Relaxed structures from a DFT study of one Ni atom on free-standing graphene with a single C vacancy

They can include metastable forms and reference structures, such as a clean host or a free molecule. Learned potentials proposed many of the starting structures, and made any amorphous part.

A slab (C71Ni, net moment 2 μB), relaxed in r2SCAN+rVV10:
72
Lattice="14.7285 0 0 -7.3642 12.7552 0 0 0 14" pbc="T T F"
C 7.361 0 6.335
C 7.361 1.417 6.333
C 6.134 2.127 6.338
C 8.587 2.127 6.344
C 6.135 3.543 6.326
C 8.586 3.543 6.333
C 4.908 4.251 6.334
C 7.361 4.251 6.32
C 9.813 4.251 6.344
C -2.459 5.67 6.347
C 2.452 5.67 6.339
C 4.906 5.668 6.325
C 7.361 5.666 6.328
C 9.815 5.668 6.334
C -1.231 6.378 6.339
C 1.224 6.378 6.335
C 3.679 6.376 6.326
C 6.134 6.375 6.336
C 8.587 6.375 6.34
C 11.042 6.376 6.335
C -3.684 7.792 6.345
C -1.23 7.794 6.323
C 1.223 7.794 6.321
C 3.677 7.792 6.341
C -2.457 8.502 6.338
C -0.004 8.503 6.32
C 2.45 8.502 6.337
C -0.003 9.919 6.325
C -1.23 10.628 6.339
C 1.223 10.628 6.341
C -1.228 12.045 6.345
C 1.221 12.045 6.349
C 4.913 0.001 6.387
C 9.808 0.001 6.395
C 4.911 1.418 6.381
C 9.81 1.418 6.391
C 3.683 2.127 6.427
C 11.038 2.128 6.439
C 3.683 3.546 6.378
C 11.038 3.546 6.391
C -0.004 4.257 6.434
C 2.456 4.256 6.384
C 12.264 4.256 6.394
C -0.004 5.672 6.359
C 6.132 7.788 6.382
C 8.589 7.788 6.384
C 4.904 8.495 6.387
C 7.361 8.498 6.432
C 9.817 8.495 6.389
C -2.455 9.918 6.36
C 2.448 9.918 6.363
C -3.68 10.625 6.432
C 3.673 10.626 6.436
C 2.467 1.426 6.543
C -1.236 3.556 6.467
C 1.229 3.556 6.461
C -4.903 9.908 6.463
C 4.896 9.908 6.464
C 7.361 9.901 6.546
C -3.671 12.043 6.461
C 3.664 12.043 6.468
C 2.471 0.004 6.589
C 12.25 0.005 6.594
C 12.254 1.426 6.551
C 1.238 2.14 6.59
C 13.483 2.14 6.596
C 6.128 10.609 6.591
C 8.594 10.608 6.592
C -0.003 1.522 6.772
C -6.048 11.993 6.771
C 6.043 11.993 6.766
Ni 7.36 12.753 7.68
